Relaxed structures from a DFT study of interstitial F in amorphous InGaZnO4

They can include metastable forms and reference structures, such as a clean host or a free molecule. Learned potentials proposed many of the starting structures, and made any amorphous part.

A periodic cell (FGa24In24O96Zn24, charge -1), relaxed in r2SCAN:
169
Lattice="12.9229 0 0 0 12.9229 0 0 0 12.9229" pbc="T T T"
Ga 11.243 1.989 0.045
O 9.814 3.141 0.026
O 1.786 6.867 0.009
O 5.785 0.718 0.078
Ga 7.071 5.043 0.204
O 8.534 8.39 0.15
Ga 12.711 10.78 0.172
In 3.783 0.45 0.652
O 1.611 4.008 0.698
O 8.88 5.535 0.682
O 11.213 9.93 0.726
O 10.852 0.241 0.854
O 6.432 10.479 0.964
Ga 9.649 7.193 1.087
Ga 3.385 4.228 1.214
In 6.752 8.416 1.179
O 8.079 0.032 1.322
O 4.666 8.183 1.271
O 3.403 11.099 1.273
O 0.399 11.792 1.524
Ga 0.124 0.696 1.661
O 12.099 2.355 1.698
O 6.963 3.802 1.671
Zn 6.583 1.116 1.825
O 2.046 0.91 1.931
Ga 1.761 6.959 1.876
In 9.209 3.878 1.997
In 12.868 4.356 2.018
Ga 5.127 11.038 2.071
Ga 9.627 0.016 2.236
O 3.23 5.889 2.204
Zn 2.086 11.798 2.523
O 4.983 12.823 2.475
Zn 10.89 9.642 2.618
O 7.241 7.135 2.674
O 10.371 7.721 2.659
O 2.253 8.533 2.729
O 3.716 3.356 2.82
O 0.383 6.28 2.884
O 10.978 4.496 2.986
Ga 4.079 8.38 2.981
O 10.212 11.524 3.232
O 9.555 1.611 3.26
O 12.645 0.681 3.55
O 4.929 9.941 3.502
Ga 6.721 3.67 3.565
O 6.524 1.811 3.673
In 2.195 2.2 3.7
Zn 11.148 6.351 3.821
In 11.459 2.395 3.864
O 0.535 3.4 3.887
O 8.451 4.284 3.916
Zn 3.859 5.129 3.889
Zn 1.253 9.433 4.117
O 12.204 9.869 4.061
Ga 6.48 6.636 4.222
Zn 5.094 0.545 4.327
O 5.723 4.939 4.338
O 1.652 11.327 4.274
O 4.695 7.349 4.353
In 12.369 11.904 4.608
Zn 8.21 1.389 4.724
O 7.999 9.815 4.719
O 3.312 1 4.861
Zn 1.017 6.356 4.857
Zn 9.209 11.289 4.862
Zn 6.058 10.151 5.087
O 10.413 7.594 5.443
O 12.236 5.639 5.498
O 2.779 5.666 5.454
O 0.943 8.159 5.543
Ga 8.729 8.356 5.576
O 5.15 11.942 5.605
Zn 9.246 4.027 5.658
O 7.418 7.067 5.734
Zn 11.937 8.776 5.671
O 8.154 12.683 5.816
O 11.049 2.908 5.858
Zn 12.889 3.873 5.93
O 7.811 2.764 6.003
In 2.652 12.31 5.956
Zn 3.948 7.384 6.096
O 10.809 11.808 6.075
O 1.75 3.085 6.375
O 0.558 12.874 6.379
O 5.491 9.162 6.654
Ga 2.858 4.484 6.877
Zn 10.981 6.212 6.86
Zn 6.476 12.344 6.861
O 2.383 10.636 7.036
O 4.498 3.789 7.325
Zn 1.321 9.033 7.302
O 9.735 4.785 7.44
F 5.098 6.378 7.417
O 8.684 8.882 7.378
O 12.309 9.622 7.413
O 3.116 8.118 7.637
Zn 4.061 9.964 7.621
In 9.368 12.462 7.59
Ga 7.626 2.288 7.717
In 6.765 7.939 7.731
In 0.98 1.64 7.762
In 12.352 11.701 7.773
O 2.91 0.665 7.851
O 6.212 1.101 7.928
In 10.82 2.801 8.134
O 12.749 3.513 8.112
O 9.212 1.493 8.248
O 2.147 5.426 8.338
In 4.383 2.056 8.395
Zn 5.825 4.793 8.519
O 11.207 7.187 8.467
O 12.03 0.874 8.555
In 10.388 9.155 8.58
O 7.489 11.813 8.562
O 7.434 3.673 8.879
O 7.224 6.266 8.902
O 10.459 11.268 8.86
Ga 2.669 7.069 9.038
Ga 8.754 5.044 9.052
Zn 0.671 4.636 9.34
O 4.199 10.963 9.264
O 1.186 8.15 9.435
O 0.845 11.659 9.497
Ga 6.395 12.891 9.73
Ga 12.423 7.432 9.798
O 6.21 8.691 9.771
In 2.859 12.533 9.768
O 4.73 3.607 10.016
O 10.115 3.749 9.979
O 4.711 0.801 10.095
O 1.529 1.478 10.074
Zn 8.142 10.696 10.104
O 8.973 8.96 10.248
O 11.761 9.04 10.431
Zn 0.59 9.95 10.373
In 12.631 0.373 10.52
O 3.722 6.552 10.459
Ga 5.197 10.036 10.483
O 12.671 5.833 10.625
O 9.06 5.98 10.641
O 7.349 1.17 10.743
In 7.572 7.413 10.816
Ga 3.681 4.754 10.926
O 1.848 4.331 10.986
O 6.399 11.386 10.973
In 8.8 2.548 11.059
O 10.546 1.13 11.29
In 5.616 2.266 11.571
O 11.933 11.657 11.638
O 4.022 9.312 11.724
O 7.122 3.733 11.835
In 10.569 5.264 11.815
O 8.991 11.223 11.877
O 2.905 12.288 11.885
In 1.743 2.447 11.984
In 10.231 9.161 11.963
Ga 10.302 12.391 12.141
Ga 0.82 5.445 12.222
O 1.183 9.905 12.26
O 0.084 1.331 12.483
O 6.385 6.716 12.475
In 4.062 7.222 12.483
Ga 2.88 10.537 12.505
O 10.894 7.201 12.615
O 3.673 2.414 12.715
O 4.248 5.042 12.679
Zn 7.214 11.926 12.784
O 12.217 4.624 12.893

A periodic cell (FGa24In24O96Zn24, charge -1), relaxed in HSE06:
169
Lattice="12.9229 0 0 0 12.9229 0 0 0 12.9229" pbc="T T T"
Ga 11.241 1.985 0.05
O 9.821 3.143 0.047
O 1.782 6.864 0.021
O 5.768 0.738 0.07
Ga 7.1 5.051 0.193
O 8.552 8.42 0.196
Ga 12.721 10.777 0.15
In 3.781 0.451 0.633
O 1.602 4.017 0.701
O 8.904 5.55 0.681
O 11.23 9.927 0.704
O 10.864 0.236 0.857
O 6.426 10.468 0.972
Ga 9.667 7.211 1.091
Ga 3.368 4.261 1.219
In 6.759 8.411 1.181
O 8.092 0.047 1.286
O 4.681 8.154 1.267
O 3.4 11.098 1.265
O 0.416 11.797 1.486
Ga 0.107 0.682 1.668
O 12.11 2.346 1.693
O 6.994 3.836 1.667
Zn 6.584 1.096 1.814
O 2.037 0.909 1.923
Ga 1.753 6.958 1.883
In 9.221 3.907 1.995
In 12.87 4.34 2.025
Ga 5.115 11.029 2.065
Ga 9.625 0.008 2.225
O 3.225 5.901 2.219
Zn 2.081 11.806 2.512
O 4.976 12.815 2.456
Zn 10.885 9.658 2.605
O 7.249 7.168 2.692
O 10.409 7.717 2.654
O 2.256 8.527 2.729
O 3.704 3.371 2.808
O 0.392 6.256 2.89
O 10.99 4.477 2.988
Ga 4.081 8.362 2.97
O 10.14 11.485 3.195
O 9.563 1.581 3.267
O 12.585 0.645 3.534
O 4.927 9.925 3.487
Ga 6.74 3.67 3.55
O 6.52 1.815 3.655
In 2.211 2.197 3.663
Zn 11.178 6.346 3.818
In 11.451 2.379 3.856
O 0.537 3.355 3.879
O 8.471 4.253 3.913
Zn 3.87 5.136 3.9
Zn 1.242 9.445 4.099
O 12.199 9.902 4.062
Ga 6.482 6.642 4.223
Zn 5.081 0.537 4.31
O 5.741 4.94 4.312
O 1.648 11.344 4.269
O 4.694 7.344 4.352
In 12.393 11.909 4.649
Zn 8.205 1.393 4.716
O 3.294 0.997 4.847
O 7.994 9.808 4.763
Zn 1.022 6.361 4.877
Zn 9.201 11.289 4.852
Zn 6.042 10.139 5.088
O 12.244 5.633 5.509
O 2.781 5.655 5.468
O 10.416 7.602 5.451
O 0.929 8.173 5.526
Ga 8.728 8.347 5.593
O 5.168 11.944 5.595
Zn 9.257 3.999 5.667
O 7.415 7.064 5.738
Zn 11.931 8.8 5.668
O 11.056 2.892 5.849
O 8.164 12.687 5.814
Zn 12.875 3.852 5.924
O 7.806 2.76 6.001
In 2.638 12.326 5.957
Zn 3.965 7.382 6.109
O 10.813 11.816 6.074
O 1.725 3.088 6.416
O 0.555 12.867 6.401
O 5.484 9.138 6.662
Ga 2.838 4.481 6.895
Zn 10.978 6.217 6.865
Zn 6.485 12.373 6.85
O 2.412 10.638 6.998
O 4.469 3.779 7.348
Zn 1.326 9.052 7.275
F 5.092 6.374 7.442
O 8.688 8.855 7.397
O 12.313 9.643 7.415
O 9.746 4.776 7.451
O 3.098 8.114 7.639
Zn 4.06 9.953 7.635
In 9.367 12.465 7.575
Ga 7.628 2.289 7.713
In 6.772 7.938 7.733
In 0.976 1.635 7.786
In 12.337 11.706 7.793
O 2.906 0.673 7.859
O 6.211 1.113 7.925
O 12.733 3.486 8.15
O 9.221 1.492 8.209
In 10.813 2.8 8.15
O 2.131 5.431 8.349
In 4.385 2.049 8.4
Zn 5.819 4.789 8.514
O 11.222 7.204 8.465
O 12.036 0.86 8.576
In 10.387 9.15 8.588
O 7.495 11.831 8.563
O 10.435 11.256 8.836
O 7.422 3.684 8.851
O 7.235 6.273 8.901
Ga 2.653 7.072 9.042
Ga 8.752 5.028 9.056
Zn 0.656 4.641 9.348
O 4.183 10.947 9.282
O 1.179 8.148 9.447
O 0.853 11.663 9.492
Ga 6.408 12.898 9.735
Ga 12.418 7.441 9.809
O 6.214 8.69 9.769
In 2.866 12.533 9.768
O 4.716 3.605 10.033
O 10.084 3.729 9.984
O 4.719 0.795 10.081
O 1.539 1.471 10.081
Zn 8.16 10.704 10.096
O 8.97 8.954 10.26
O 11.751 9.048 10.431
Zn 0.594 9.947 10.361
In 12.651 0.379 10.527
O 3.701 6.553 10.467
Ga 5.207 10.036 10.486
O 12.663 5.842 10.634
O 9.058 5.966 10.643
O 7.344 1.201 10.725
In 7.572 7.402 10.789
Ga 3.667 4.756 10.935
O 1.836 4.335 10.998
O 6.411 11.385 10.966
In 8.8 2.548 11.104
O 10.531 1.135 11.309
In 5.611 2.269 11.564
O 11.946 11.676 11.631
O 4.041 9.314 11.736
O 7.122 3.725 11.844
In 10.569 5.287 11.825
O 9.012 11.224 11.869
O 2.923 12.284 11.877
In 1.74 2.456 11.981
In 10.222 9.164 11.965
Ga 10.317 12.394 12.142
Ga 0.811 5.452 12.231
O 1.195 9.914 12.244
O 0.075 1.362 12.457
O 6.413 6.716 12.462
In 4.057 7.226 12.478
Ga 2.889 10.539 12.497
O 10.884 7.216 12.601
O 3.657 2.406 12.698
O 4.23 5.059 12.682
Zn 7.233 11.891 12.789
O 12.207 4.657 12.913
